Relaxed structures: amorphous B57Si24Ca19 oxide

A learned potential made each cell by melting and quenching, and DFT then relaxed it at 0 K.

A cell of the glass, with its volume free (B22Ca7O58Si9), relaxed in r2SCAN+rVV10:
96
Lattice="10.5634 0 0 0 10.5634 0 0 0 10.5634" pbc="T T T"
B 8.547 8.273 0.304
O 1.33 4.873 0.597
O 9.374 7.231 0.55
O 9.996 10.231 0.56
B 5.13 9.191 0.783
Ca 1.144 8.619 0.884
Si 0.07 3.844 1.001
B 4.056 6.736 1.028
O 5.23 10.422 1.241
O 8.088 9.118 1.33
Ca 3.369 1.209 1.416
O 4.193 8.336 1.404
B 9.025 10.179 1.509
O 2.727 6.564 1.605
O 9.566 4.888 1.69
B 1.99 5.404 1.678
O 5.13 6.102 1.671
Si 9.566 6.494 2.043
O 0.668 2.865 2.166
O 8.838 0.466 2.537
O 0.343 7.168 2.592
O 2.461 9.511 2.607
B 3.55 8.764 2.681
O 1.862 4.86 2.931
B 5.313 5.445 2.852
Ca 6.588 0.234 2.97
O 5.056 1.867 2.969
O 8.342 6.882 2.997
B 1.505 3.489 3.235
O 2.646 2.585 3.316
O 4.479 4.459 3.256
B 7.065 6.967 3.443
Ca 0.097 1.185 3.646
O 6.369 5.794 3.645
O 6.503 8.179 3.739
Si 4.206 2.94 3.752
O 4.033 8.136 3.805
Ca 1.95 6.95 4.189
O 0.684 3.383 4.434
B 5.299 8.365 4.586
O 5.334 9.842 4.879
O 6.896 1.322 5.136
B 0.093 4.316 5.241
O 9.214 1.345 5.4
O 4.26 2.918 5.378
O 0.66 5.571 5.456
B 7.992 1.849 5.808
O 5.259 7.573 5.775
O 0.812 0.683 5.867
O 9.515 4.005 5.877
Si 6.192 0.087 5.957
O 2.801 4.989 6.2
O 2.086 9.323 6.33
B 10.123 1.109 6.531
Si 4.109 4.102 6.464
O 5.457 4.989 6.452
B 1.59 5.649 6.634
O 9.249 8.337 6.586
O 7.395 9.764 6.578
B 1.68 0.02 6.672
Si 5.935 6.511 6.774
O 7.555 6.622 6.784
O 1.916 7.066 6.757
B 8.725 9.558 6.819
O 7.917 2.614 6.918
B 9.208 3.321 7.117
B 8.775 7.134 7.089
O 5.372 0.741 7.16
B 2.094 8.279 7.27
O 10.256 2.231 7.431
O 9.541 10.55 7.351
O 0.916 5.003 7.79
O 2.029 0.585 7.898
O 3.811 3.379 7.912
O 9.707 6.549 7.894
B 10.097 5.254 7.982
O 9.215 4.248 8.208
O 5.373 6.827 8.274
O 2.261 8.633 8.604
Si 5.515 0.726 8.757
Ca 1.529 3.012 8.823
Si 2.648 10.165 9.092
O 4.238 10.425 9.199
O 6.886 10.509 9.232
B 4.917 6.108 9.346
Ca 9.271 1.126 9.433
O 5.682 2.192 9.384
Si 4.532 3.363 9.408
O 5.28 4.784 9.543
O 8.102 8.529 9.585
B 6.916 9.216 9.716
O 4.039 6.698 10.193
O 10.299 2.909 10.328
O 3.346 2.889 10.365
O 5.901 8.611 10.373
O 2.045 10.493 10.502

A cell of the glass, with its volume free (B22Ca8O61Si10), relaxed in r2SCAN+rVV10:
101
Lattice="10.8662 0 0 0 10.8662 0 0 0 10.8662" pbc="T T T"
O 8.581 8.649 0.097
B 5.296 3.842 0.446
O 4.575 2.583 0.542
Si 1.102 1.655 0.557
O 3.453 7.204 0.779
O 6.396 7.301 0.962
O 6.422 4.06 1.225
O 3.855 9.56 1.154
Si 7.871 7.753 1.262
O 2.446 1.963 1.405
O 8.803 6.347 1.39
B 3.192 8.369 1.402
O 10.85 0.967 1.478
B 3.567 2.736 1.486
O 7.494 1.938 1.639
B 7.509 3.31 1.624
O 8.583 4.048 2.033
Ca 4.856 6.035 2.165
B 8.448 5.388 2.319
O 3.744 3.71 2.409
O 2.318 8.331 2.5
O 8.012 8.709 2.589
O 6.721 10.749 2.616
B 6.84 1.307 2.674
B 7.926 10.056 2.73
Si 10.551 0.222 2.877
O 0.421 9.671 2.927
O 8.978 10.845 3.057
B 1.759 9.388 3.2
Ca 4.6 9.771 3.366
O 7.872 5.791 3.496
O 6.299 2.039 3.641
B 2.978 4.047 3.574
O 5.258 7.619 3.741
O 3.21 5.423 3.792
O 0.147 1.284 4.03
O 2.465 10.119 4.058
O 1.06 6.245 4.174
O 2.225 3.244 4.253
O 10.391 4.008 4.291
B 2.381 6.224 4.545
B 8.267 6.451 4.657
O 4.637 0.704 4.813
B 5.536 1.786 4.888
Si 10.388 2.507 4.896
Si 10.82 5.421 4.984
O 9.534 6.365 5.111
Si 5.759 7.063 5.144
Ca 2.439 1.205 5.171
O 4.966 3.143 5.227
O 8.878 2.129 5.251
O 5.357 5.499 5.387
O 7.372 7.184 5.361
B 5.782 4.198 5.515
O 2.799 6.921 5.624
O 7.092 3.995 5.942
O 6.509 1.438 6.027
O 0.421 2.447 6.264
Si 7.688 2.509 6.265
O 5.068 8.007 6.317
O 0.588 5.081 6.44
Si 3.601 7.507 6.906
Ca 5.169 10.747 7.023
Si 0.805 3.695 7.227
O 2.867 8.964 7.229
O 3.33 1.308 7.318
O 2.357 3.496 7.673
B 3.414 2.546 7.758
O 8.267 2.498 7.766
O 7.658 9.143 7.899
O 1.068 10.314 7.926
B 1.874 9.22 8.131
O 3.743 6.56 8.163
B 8.16 7.822 8.271
O 9.31 7.243 8.389
O 4.47 3.136 8.467
O 10.797 3.88 8.564
B 6.51 8.696 8.556
O 6.893 7.334 8.796
O 5.596 1.079 8.942
O 10.508 1.526 8.887
B 5.59 2.399 8.906
O 5.358 9.246 8.946
B 7.983 2.921 9.035
Si 0.349 0.142 9.215
O 1.78 8.525 9.31
O 6.666 3.166 9.383
Ca 2.901 4.936 9.403
B 10.415 2.815 9.508
O 1.163 6.221 9.718
O 9.011 3.192 9.908
Ca 9.847 5.68 9.899
B 1.015 7.523 9.905
O 10.132 10.04 9.899
Ca 5.024 7.143 10.047
O 1.575 0.534 10.29
Ca 4.192 10.847 10.293
B 9.854 8.864 10.504
O 0.49 2.946 10.669
O 10.789 7.88 10.717
O 4.692 4.896 10.781

A cell of the glass, with its volume free (B22Ca7O58Si9), relaxed in r2SCAN+rVV10:
96
Lattice="10.8813 0 0 0 10.8813 0 0 0 10.8813" pbc="T T T"
O 3.082 2.333 0.046
O 0.425 9.187 0.061
B 5.592 0.804 0.343
O 0.981 5.221 0.319
O 10.783 2.529 0.41
O 9.479 5.072 0.73
O 6.668 6.965 0.724
O 1.014 0.418 0.933
O 6.003 1.99 0.858
O 4.862 10.762 1.126
B 0.629 1.756 1.153
B 10.843 5.008 1.151
B 5.578 9.637 1.493
O 4.977 8.451 1.67
O 6.949 9.779 1.652
B 5.844 7.266 1.751
Ca 3.201 1.062 2.14
B 6.039 2.35 2.208
Ca 7.628 5.454 2.222
O 1.221 2.213 2.394
O 7.235 3.062 2.545
O 0.19 4.777 2.484
O 5.813 6.627 2.935
O 8.158 0.681 3.058
O 5.117 2.029 3.096
Si 7.697 10.018 3.098
Si 0.367 3.348 3.192
O 9.039 9.152 3.202
O 9.758 2.751 3.316
Si 8.283 2.202 3.481
O 8.994 6.86 3.743
B 9.721 8.095 3.734
O 3.586 10.51 3.855
O 0.081 8.102 4.172
Ca 4.549 8.229 4.156
O 6.559 9.817 4.229
O 2.439 7.859 4.343
B 1.373 8.61 4.426
O 1.099 3.593 4.612
O 8.087 4.951 4.736
B 2.584 10.686 4.739
O 1.423 9.981 4.825
B 8.714 6.189 4.903
O 7.88 2.414 5.05
Ca 5.248 1.066 5.224
O 2.797 0.972 5.551
B 0.47 4.203 5.681
B 6.624 9.447 5.75
Si 8.485 3.739 5.8
O 6.875 8.023 5.814
O 10.072 3.824 5.949
O 8.994 6.622 6.144
O 5.189 9.71 6.111
O 1.089 5.141 6.415
O 7.477 10.34 6.412
B 2.124 1.481 6.623
O 4.889 2.888 6.611
B 3.717 3.403 6.917
Si 7.816 7.4 7.008
O 1.031 0.962 7.194
O 2.533 2.683 7.186
O 3.603 4.79 7.166
O 7.82 3.816 7.261
O 2.519 7.17 7.341
O 9.59 10.7 7.345
B 4.714 9.341 7.393
Si 2.2 5.606 7.486
O 3.349 9.672 7.505
B 8.337 10.063 7.544
O 0.821 9.203 7.679
O 8.493 8.614 7.828
Si 0.167 10.666 7.908
O 7.085 6.471 8.078
Si 2.281 8.606 8.053
Ca 5.824 4.675 8.159
O 5.383 8.739 8.332
O 9.766 2.339 8.418
Si 8.364 2.954 8.604
O 7.072 1.976 8.794
O 7.716 10.515 8.852
O 1.732 5.197 8.971
B 6.942 0.674 9.166
Ca 0.809 2.796 9.239
O 10.325 4.926 9.394
O 0.46 0.221 9.502
Ca 6.992 8.252 9.663
O 2.271 8.444 9.674
O 8.179 4.043 9.856
O 4.62 4.06 9.932
B 0.648 5.673 9.851
O 0.32 7.071 9.896
O 5.873 0.353 10.001
B 1.004 8.183 10.186
B 9.315 4.701 10.26
B 3.857 3.218 10.45
B 0.625 10.517 10.731

A cell of the glass, with its volume free (B22Ca7O60Si10), relaxed in r2SCAN+rVV10:
99
Lattice="10.8233 0 0 0 10.8233 0 0 0 10.8233" pbc="T T T"
Si 5.592 8.601 0.071
Ca 9.029 10.632 0.2
B 3.58 0.878 0.417
B 0.249 1.536 0.436
O 7.784 1.971 0.368
O 2.49 4.502 0.376
O 4.522 1.733 0.897
O 8.665 6.478 0.936
B 8.029 7.718 0.874
B 2.232 9.581 0.903
O 0.375 0.297 0.966
O 3.062 10.702 1.242
O 9.626 4.42 1.417
O 4.37 6.069 1.445
O 0.309 2.563 1.458
O 8.402 8.823 1.517
O 4.965 8.369 1.569
B 7.56 1.632 1.652
Si 2.952 5.329 1.685
B 9.136 5.656 1.879
O 1.749 8.882 1.934
O 1.825 6.424 2.009
B 5.126 7.045 1.985
B 5.041 1.953 2.15
B 10.477 3.564 2.075
O 8.474 0.859 2.33
O 6.359 1.97 2.392
B 1.78 7.658 2.696
O 3.206 4.219 2.825
O 6.174 6.765 2.811
Ca 0.006 0.795 3.201
O 4.077 2.03 3.195
O 9.133 5.938 3.216
B 3.077 2.976 3.345
O 10.621 3.67 3.443
Ca 7.876 9.839 3.493
Ca 3.656 10.172 3.49
O 2.98 7.891 3.731
O 0.792 7.684 3.824
O 1.897 2.672 3.992
B 0.896 3.592 4.28
O 5.731 10.039 4.276
B 8.729 5.476 4.417
Si 6.167 6.412 4.392
O 1.67 10.622 4.456
B 1.88 8.009 4.554
O 7.372 5.336 4.694
O 9.571 10.503 4.73
O 4.759 5.78 4.787
O 6.552 7.77 5.185
O 0.951 4.391 5.364
O 9.489 5.209 5.513
Si 5.734 9.15 5.611
B 1.322 10.031 5.586
O 1.87 8.668 5.799
B 10.039 0.243 5.875
O 10.079 1.759 5.934
B 10.789 5.089 6.005
O 4.255 8.952 6.17
Si 4.311 5.719 6.384
O 3.617 4.252 6.544
O 0.38 10.433 6.495
O 3.176 6.847 6.629
B 3.133 8.253 6.736
O 6.706 9.811 6.722
B 9.129 1.803 6.93
O 8.923 0.345 7.091
Ca 7.464 4.719 7.104
O 0.204 5.615 7.212
O 5.615 5.808 7.275
O 2.884 0.767 7.448
O 8.53 2.725 7.638
O 8.806 8.576 7.74
Si 7.974 9.959 7.663
B 3.475 3.735 7.791
O 2.69 8.738 8.014
O 4.373 2.825 8.282
Si 3.921 1.28 8.496
O 2.442 4.128 8.591
Si 10.263 5.883 8.639
Ca 1.176 0.064 8.748
O 5.375 0.56 8.685
O 8.793 5.307 8.733
B 9.845 8.597 8.694
O 10.492 7.435 8.986
O 7.47 10.426 9.151
O 10.147 9.734 9.311
Si 2.972 8.086 9.447
B 6.174 10.735 9.521
O 2.462 6.584 9.643
O 0.32 5.029 9.745
Si 1.946 5.061 9.78
O 4.565 8.112 9.765
Ca 9.065 3.337 9.91
O 3.129 1.013 9.968
O 10.75 1.805 9.988
O 2.209 9.164 10.419
O 5.787 10.214 10.747
O 6.945 7.726 10.802

A cell of the glass, with its volume free (B22Ca7O58Si9), relaxed in r2SCAN+rVV10:
96
Lattice="10.55 0 0 0 10.55 0 0 0 10.55" pbc="T T T"
O 6.133 9.722 0.021
O 1.7 8.711 0.071
Si 6.82 0.667 0.2
O 1.913 4.132 0.283
B 3.066 3.416 0.375
B 1.697 5.473 0.402
O 0.417 1.091 0.665
O 4.173 3.961 0.925
Ca 9.219 2.611 1.095
O 6.521 4.167 1.13
B 1.564 1.11 1.319
O 0.799 5.953 1.307
B 1.845 9.318 1.297
B 5.398 3.498 1.417
O 2.433 10.537 1.424
O 7.484 7.236 1.465
O 8.553 9.403 1.463
O 7.175 0.881 1.851
O 8.908 4.988 2.02
B 8.345 8.102 1.973
O 2.049 2.049 2.239
O 5.325 2.479 2.378
Si 10.42 5.169 2.43
O 1.385 8.722 2.434
B 8.209 10.346 2.509
O 0.369 3.62 2.563
B 1.613 3.167 2.942
Ca 6.928 5.547 2.913
O 9.363 0.507 2.96
B 6.367 1.66 2.954
O 9.173 7.785 3.083
O 7.447 9.67 3.531
O 5.626 0.603 3.674
O 7.355 2.347 3.721
Ca 3.569 1.557 3.894
O 2.407 3.61 3.893
O 0.146 5.89 3.874
Si 1.539 9.378 3.927
B 6.181 9.932 3.912
B 10.16 0.899 3.982
O 0.885 0.307 4.138
Si 10.075 7.31 4.3
O 3.14 9.507 4.256
O 5.14 5.511 4.454
O 5.449 8.964 4.564
O 9.792 1.935 4.793
O 0.723 8.314 4.834
B 4.169 8.911 5.003
Si 8.181 2.218 5.126
O 7.245 6.269 5.12
B 6.038 5.56 5.437
Ca 3.429 4.543 5.622
O 4.49 2.459 5.651
O 9.262 7.286 5.731
O 7.822 0.853 5.947
O 7.973 3.604 5.895
B 7.916 7.041 6.006
O 3.915 8.257 6.186
O 5.976 4.896 6.621
O 1.741 5.983 6.551
O 2.488 9.971 6.839
B 7.112 0.172 6.896
O 1.429 3.66 6.872
O 5.756 0.37 7.003
O 1.315 1.363 7.039
Si 5.186 1.941 6.977
B 7.062 3.955 7.038
B 1.035 4.988 7.055
O 7.343 7.617 7.075
B 3.055 8.776 7.116
B 0.701 2.539 7.258
B 1.323 0.032 7.352
O 6.44 2.774 7.547
Ca 0.288 7.598 7.491
O 7.767 9.845 7.734
O 10.445 5.254 7.827
O 10.023 2.677 7.852
B 8.017 8.503 7.939
O 0.406 9.853 7.972
O 4.043 1.954 8.137
O 7.92 4.565 8.079
O 2.703 8.04 8.234
Si 9.432 4.086 8.459
O 8.904 8.057 8.843
Si 4.188 1.388 9.613
O 4.005 10.319 9.624
Si 2.822 7.814 9.831
Ca 9.769 10.081 9.87
O 9.479 4.15 10.044
O 8.201 1.053 10.108
O 2.412 6.285 10.098
B 4.865 9.404 10.19
O 5.616 1.683 10.332
O 3.018 2.138 10.419
Ca 7.805 5.63 10.417
O 4.339 8.133 10.35
